Relaxed surfaces of GeTe (R3m)

Miller indices refer to the conventional cell with roughly a = 4.2 Å, c = 11.0 Å. A slab's termination, or an adsorbate's site, needn't be the most stable one. Unless it was free, the lattice is the bulk crystal's, which may come from another functional.

A (11-20) slab (8 Ge and 8 Te atoms), relaxed in r2SCAN+rVV10:
16
Lattice="4.3365 0 0 0.2467 6.0399 0 0 0 28.9998" pbc="T T F"
Te 4.251 2.748 7.093
Ge 4.156 0.043 7.401
Ge 2.122 2.964 8.891
Te 2.197 5.805 9.177
Te 4.289 2.798 11.338
Ge 4.249 0.053 11.602
Ge 2.2 3.049 13.186
Te 2.239 5.823 13.443
Te 4.284 2.803 15.557
Ge 4.245 0.029 15.814
Ge 2.205 3.073 17.398
Te 2.244 5.818 17.662
Te 4.242 2.785 19.823
Ge 4.414 5.984 20.109
Ge 2.111 3.063 21.599
Te 2.206 5.768 21.907

A (01-15) slab (8 Ge and 8 Te atoms), relaxed in r2SCAN+rVV10 with the first 6 atoms held:
16
Lattice="4.2114 0 0 2.1057 7.0599 0 0 0 27.9072" pbc="T T F"
Te 4.211 2.561 11.502
Ge 2.106 4.677 12.695
Te 4.211 6.481 13.357
Ge 4.211 1.537 14.55
Te 2.106 3.34 15.212
Ge 4.211 5.457 16.405
Ge 2.102 6.994 7.299
Te 2.102 1.65 7.841
Ge 4.209 3.864 9.083
Te 2.104 5.646 9.747
Ge 2.104 0.784 10.768
Te 4.212 0.178 17.075
Ge 2.108 2.465 18.198
Te 4.215 4.15 18.874
Ge 2.106 6.576 19.827
Te 2.106 1.118 20.613

A (01-15) slab (11 Ge and 11 Te atoms), relaxed in r2SCAN+rVV10 with the first 6 atoms held:
22
Lattice="4.2114 0 0 2.1057 7.0599 0 0 0 33.4721" pbc="T T F"
Ge 4.211 1.537 14.55
Te 2.106 3.34 15.212
Ge 4.211 5.457 16.405
Te 4.211 0.2 17.067
Ge 2.106 2.317 18.26
Te 4.211 4.12 18.922
Ge 2.107 6.955 7.285
Te 2.107 1.623 7.819
Ge 4.212 3.895 9.041
Te 2.108 5.647 9.74
Ge 2.105 0.827 10.682
Te 4.213 2.571 11.428
Ge 2.105 4.755 12.757
Te 4.212 6.49 13.357
Ge 2.105 6.315 20.028
Te 2.105 0.967 20.722
Ge 4.209 3.08 22.04
Te 2.105 4.879 22.628
Ge 2.106 0.092 23.775
Te 4.214 1.775 24.482
Ge 2.104 4.211 25.357
Te 4.211 5.808 26.17
